Relaxed structures from a DFT study of these cases:
- the reaction Sn(hfac)* + F* + Hhfac(g) → Sn(hfac)2* + HF(g) at a top Sn atom (originally bonded to 6 F) on SnF4(001)
- the reaction Sn(hfac)2* + 2 F* → Sn vacancy + SnF2(hfac)2(g) at a top Sn atom (originally bonded to 6 F) on SnF4(001)
- the reaction Sn* + 4 F* → Sn vacancy + SnF4(g) at a top Sn atom (originally bonded to 6 F) on SnF4(001)
- the reaction Sn* + 4 F* + 2 Hhfac(g) → Sn vacancy + SnF2(hfac)2(g) + 2 HF(g) at a top Sn atom (originally bonded to 6 F) on SnF4(001)
- the etch reaction SnF4(s) + 2 Hhfac(g) → SnF2(hfac)2(g) + 2 HF(g) of bulk SnF4 (I4/mmm)
- a top Sn atom (originally bonded to 6 F) carrying 1 hfac (the surface has 1 F fewer) on SnF4(001)
- a top Sn atom (originally bonded to 6 F) carrying 2 hfac (the surface has 2 F fewer) on SnF4(001)

They can include metastable forms and reference structures, such as a clean host or a free molecule. Learned potentials proposed many of the starting structures, and made any amorphous part.

A slab (C10F130H2O4Sn30), relaxed in r2SCAN+rVV10 with the first 40 atoms held:
176
Lattice="12.8433 0 0 0.0001 12.8432 0 0 0 30" pbc="T T F"
F 6.421 -0.001 6
F 2.568 1.284 6
F 11.558 2.568 6
F 7.705 3.852 6
F 3.853 5.136 6
F 0 6.421 6
F 8.99 7.705 6
F 5.137 8.99 6
F 1.284 10.274 6
F 10.274 11.558 6
Sn 6.421 -0.001 7.871
F 4.495 0.642 7.851
F 10.916 0.641 7.852
Sn 2.568 1.284 7.872
F 0.641 1.926 7.852
F 7.064 1.926 7.851
Sn 11.558 2.568 7.872
F 3.21 3.21 7.852
F 9.632 3.211 7.852
Sn 7.705 3.852 7.872
F 5.779 4.495 7.852
F 12.201 4.494 7.852
Sn 3.852 5.137 7.872
F 1.926 5.779 7.852
F 8.348 5.779 7.852
Sn -0.001 6.421 7.871
F 4.495 7.063 7.851
F 10.916 7.063 7.852
Sn 8.99 7.705 7.872
F 0.642 8.347 7.852
F 7.063 8.348 7.852
Sn 5.137 8.989 7.872
F 3.21 9.632 7.852
F 9.633 9.632 7.852
Sn 1.284 10.274 7.872
F 5.779 10.916 7.852
F 12.201 10.916 7.852
Sn 10.274 11.558 7.872
F 1.927 12.2 7.852
F 8.348 12.2 7.852
F -0.001 0 9.818
F 6.421 -0.001 9.758
F 2.575 1.283 9.762
F 8.993 1.28 9.811
F 5.137 2.57 9.812
F 11.561 2.565 9.762
F 7.704 3.844 9.762
F 1.286 3.85 9.817
F 3.854 5.139 9.761
F 10.274 5.135 9.815
F -0.001 6.421 9.761
F 6.421 6.421 9.815
F 2.568 7.707 9.813
F 8.988 7.703 9.761
F 5.138 8.997 9.762
F 11.556 8.992 9.815
F 1.281 10.277 9.762
F 7.705 10.272 9.811
F 3.85 11.562 9.81
F 10.267 11.559 9.762
Sn -0.001 -0.001 11.707
F 4.543 0.628 11.719
F 10.912 0.627 11.706
Sn 8.993 1.283 11.701
F 0.661 1.921 11.714
F 7.048 1.875 11.713
Sn 5.137 2.572 11.701
F 3.215 3.215 11.704
F 9.638 3.205 11.697
Sn 1.286 3.854 11.707
F 5.788 4.493 11.702
F 12.203 4.491 11.704
Sn 10.275 5.134 11.705
F 1.931 5.781 11.703
F 8.342 5.761 11.707
Sn 6.421 6.421 11.705
F 4.499 7.08 11.707
F 10.911 7.061 11.702
Sn 2.567 7.708 11.703
F 7.054 8.348 11.701
F 0.639 8.35 11.702
Sn 11.556 8.988 11.705
F 3.204 9.637 11.695
F 9.626 9.627 11.704
Sn 7.704 10.27 11.7
F 12.18 10.922 11.713
F 5.793 10.967 11.712
Sn 3.848 11.559 11.699
F 1.93 12.217 11.705
F 8.298 12.214 11.718
F 0 0 13.595
F 8.968 1.264 13.587
F 11.581 2.541 13.636
F 5.166 2.555 13.589
F 7.709 3.738 13.638
F 1.305 3.86 13.594
F 10.276 5.12 13.592
F 3.885 5.17 13.646
F -0.001 6.42 13.646
F 6.421 6.421 13.593
F 2.566 7.722 13.591
F 8.956 7.667 13.645
F 11.538 8.981 13.592
F 5.132 9.104 13.635
F 1.262 10.303 13.63
F 7.675 10.285 13.587
F 3.873 11.577 13.586
F 2.706 1.292 13.672
F 10.135 11.556 13.668
F 0.751 1.907 15.513
Sn 11.647 2.506 15.524
Sn 7.701 3.655 15.524
Sn 3.919 5.23 15.533
F 8.324 5.65 15.533
Sn -0.001 6.423 15.535
F 4.515 7.191 15.527
Sn 8.922 7.613 15.532
F 0.622 8.368 15.545
Sn 5.139 9.185 15.521
Sn 1.193 10.338 15.518
F 12.089 10.936 15.504
F 4.696 0.589 15.618
F 10.879 0.616 15.569
Sn 2.762 1.28 15.558
F 7.017 1.73 15.592
F 9.673 3.131 15.586
F 3.299 3.263 15.61
F 5.816 4.462 15.566
F 12.221 4.478 15.551
F 1.952 5.799 15.573
F 10.889 7.042 15.573
F 7.025 8.379 15.563
F 9.542 9.579 15.6
F 3.167 9.712 15.585
F 5.823 11.109 15.587
Sn 10.079 11.562 15.554
F 1.963 12.228 15.564
F 8.144 12.249 15.617
Sn 6.418 12.838 16.795
F 2.582 1.312 17.417
F 11.666 2.539 17.398
F 7.709 3.726 17.408
F 3.967 5.298 17.406
F 0.002 6.427 17.408
F 8.879 7.556 17.405
F 5.132 9.111 17.404
F 1.167 10.315 17.392
F 10.26 11.522 17.413
O 8.127 0.776 17.839
O 5.526 1.653 17.83
O 7.31 11.175 17.828
O 4.709 12.053 17.839
C 8.119 1.301 18.994
C 5.838 2.058 18.991
F 3.695 3.095 19.007
F 9.16 9.773 19.036
C 6.995 10.765 18.986
C 4.718 11.526 18.994
F 10.421 0.711 19.092
F 2.429 12.155 19.136
F 2.953 10.11 19.629
C 9.482 1.4 19.707
C 7.032 1.843 19.66
C 4.779 2.901 19.727
C 8.026 9.868 19.7
C 5.808 10.993 19.662
C 3.348 11.386 19.687
F 9.852 2.683 19.789
F 7.514 8.645 19.88
F 5.296 4.085 20.078
H 7.163 2.246 20.653
H 5.677 10.588 20.654
F 4.437 2.249 20.857
F 8.279 10.393 20.915
F 9.351 0.927 20.962
F 3.471 11.723 20.983

A slab (C10F130H2O4Sn30), relaxed in r2SCAN+rVV10 with the first 40 atoms held:
176
Lattice="12.8433 0 0 0.0001 12.8432 0 0 0 30" pbc="T T F"
F 6.421 -0.001 6
F 2.568 1.284 6
F 11.558 2.568 6
F 7.705 3.852 6
F 3.853 5.136 6
F 0 6.421 6
F 8.99 7.705 6
F 5.137 8.99 6
F 1.284 10.274 6
F 10.274 11.558 6
Sn 6.421 -0.001 7.871
F 4.495 0.642 7.851
F 10.916 0.641 7.852
Sn 2.568 1.284 7.872
F 0.641 1.926 7.852
F 7.064 1.926 7.851
Sn 11.558 2.568 7.872
F 3.21 3.21 7.852
F 9.632 3.211 7.852
Sn 7.705 3.852 7.872
F 5.779 4.495 7.852
F 12.201 4.494 7.852
Sn 3.852 5.137 7.872
F 1.926 5.779 7.852
F 8.348 5.779 7.852
Sn -0.001 6.421 7.871
F 4.495 7.063 7.851
F 10.916 7.063 7.852
Sn 8.99 7.705 7.872
F 0.642 8.347 7.852
F 7.063 8.348 7.852
Sn 5.137 8.989 7.872
F 3.21 9.632 7.852
F 9.633 9.632 7.852
Sn 1.284 10.274 7.872
F 5.779 10.916 7.852
F 12.201 10.916 7.852
Sn 10.274 11.558 7.872
F 1.927 12.2 7.852
F 8.348 12.2 7.852
F 6.421 0 9.758
F 12.842 0 9.823
F 2.575 1.284 9.762
F 8.992 1.279 9.817
F 5.139 2.568 9.816
F 11.561 2.565 9.762
F 7.706 3.844 9.762
F 1.286 3.85 9.814
F 3.854 5.138 9.761
F 10.275 5.135 9.812
F 0 6.421 9.761
F 6.421 6.42 9.813
F 2.568 7.707 9.807
F 8.988 7.704 9.761
F 5.137 8.998 9.762
F 11.556 8.993 9.816
F 1.281 10.278 9.762
F 7.705 10.274 9.814
F 3.851 11.564 9.81
F 10.267 11.559 9.762
Sn 0 0 11.713
F 4.542 0.629 11.724
F 10.912 0.624 11.711
Sn 8.994 1.283 11.707
F 0.663 1.92 11.714
F 7.049 1.873 11.719
Sn 5.138 2.572 11.705
F 3.215 3.211 11.703
F 9.636 3.205 11.7
Sn 1.287 3.853 11.704
F 5.793 4.491 11.7
F 12.202 4.489 11.702
Sn 10.275 5.135 11.702
F 1.934 5.78 11.698
F 8.343 5.761 11.705
Sn 6.421 6.421 11.703
F 4.5 7.08 11.703
F 10.908 7.063 11.7
Sn 2.567 7.708 11.697
F 7.056 8.348 11.697
F 0.642 8.357 11.699
Sn 11.556 8.989 11.706
F 3.203 9.638 11.692
F 9.628 9.632 11.706
Sn 7.705 10.27 11.703
F 12.178 10.923 11.715
F 5.795 10.972 11.714
Sn 3.849 11.559 11.7
F 1.931 12.219 11.706
F 8.302 12.212 11.727
F 0.001 0.001 13.601
F 8.971 1.266 13.594
F 11.583 2.528 13.633
F 5.166 2.557 13.592
F 1.306 3.859 13.591
F 10.274 5.122 13.589
F 3.898 5.162 13.632
F 0.002 6.432 13.621
F 6.424 6.421 13.592
F 2.568 7.726 13.584
F 8.951 7.675 13.644
F 11.538 8.986 13.593
F 5.143 9.103 13.622
F 1.252 10.322 13.635
F 7.678 10.28 13.59
F 3.867 11.573 13.586
F 2.706 1.286 13.69
F 7.704 3.734 13.654
F 10.14 11.561 13.7
F 0.759 1.905 15.522
Sn 11.653 2.514 15.521
Sn 7.699 3.645 15.541
F 12.222 4.485 15.51
Sn 3.92 5.231 15.519
F 8.319 5.646 15.541
F 1.952 5.801 15.537
Sn 0.003 6.426 15.511
F 10.895 7.044 15.545
F 4.522 7.192 15.495
Sn 8.927 7.609 15.531
F 0.624 8.37 15.53
Sn 5.138 9.177 15.509
Sn 1.193 10.34 15.523
F 12.086 10.941 15.536
F 4.694 0.582 15.613
F 10.884 0.625 15.598
Sn 2.763 1.284 15.577
F 7.02 1.718 15.599
F 9.678 3.132 15.592
F 3.301 3.27 15.611
F 5.814 4.458 15.587
F 7.03 8.378 15.578
F 9.547 9.582 15.626
F 3.166 9.712 15.569
F 5.815 11.106 15.562
Sn 10.08 11.566 15.587
F 1.963 12.233 15.6
F 8.139 12.236 15.62
Sn 6.404 12.806 16.782
F 2.62 1.351 17.442
F 11.715 2.597 17.39
F 7.714 3.702 17.425
F 3.937 5.354 17.388
F 0.005 6.418 17.384
F 8.926 7.533 17.402
F 5.11 9.104 17.391
F 1.161 10.29 17.395
F 10.239 11.564 17.452
O 5.532 1.626 17.829
O 7.275 11.115 17.807
O 4.688 12.034 17.826
O 8.084 0.715 17.86
C 5.797 1.955 19.024
F 3.842 3.301 19.024
C 6.958 10.716 18.968
C 4.696 11.511 18.982
F 10.427 1.076 19.086
C 8.06 1.153 19.052
F 9.124 9.736 19.079
F 2.394 12.097 19.113
F 7.41 8.484 19.523
F 2.951 10.043 19.53
C 7.925 9.715 19.63
C 3.319 11.324 19.65
C 6.991 1.748 19.7
C 5.788 10.992 19.66
C 9.356 0.894 19.834
C 4.614 2.56 19.794
F 9.326 12.455 20.249
F 3.889 1.528 20.276
H 7.096 2.076 20.721
H 5.652 10.589 20.651
F 5.026 3.292 20.834
F 9.442 1.673 20.917
F 8.043 9.997 20.939
F 3.411 11.603 20.961

A molecule (C10F14H2O4Sn), relaxed in r2SCAN+rVV10:
31
C10F14H2O4Sn
Sn -0.665 1.806 -0.094
F -1.956 2.676 0.992
F -0.202 3.197 -1.299
O 0.71 0.525 -1.079
C 1.808 0.109 -0.607
C 2.409 -1.031 -1.445
F 1.574 -2.08 -1.41
F 2.551 -0.65 -2.714
F 3.598 -1.43 -0.987
C 2.473 0.54 0.534
C 1.979 1.55 1.352
C 2.806 2.005 2.566
F 3.077 3.308 2.465
F 3.963 1.341 2.665
F 2.109 1.801 3.686
O 0.891 2.188 1.245
H 3.416 0.085 0.787
O -2.053 0.969 -1.409
C -2.466 -0.228 -1.42
C -3.345 -0.53 -2.645
F -3.816 -1.783 -2.631
F -4.383 0.307 -2.676
F -2.63 -0.364 -3.761
C -2.219 -1.237 -0.496
C -1.471 -1.029 0.657
C -1.222 -2.204 1.616
F 0.096 -2.457 1.654
F -1.849 -3.318 1.232
F -1.626 -1.892 2.847
O -0.921 0.04 1.051
H -2.634 -2.215 -0.675
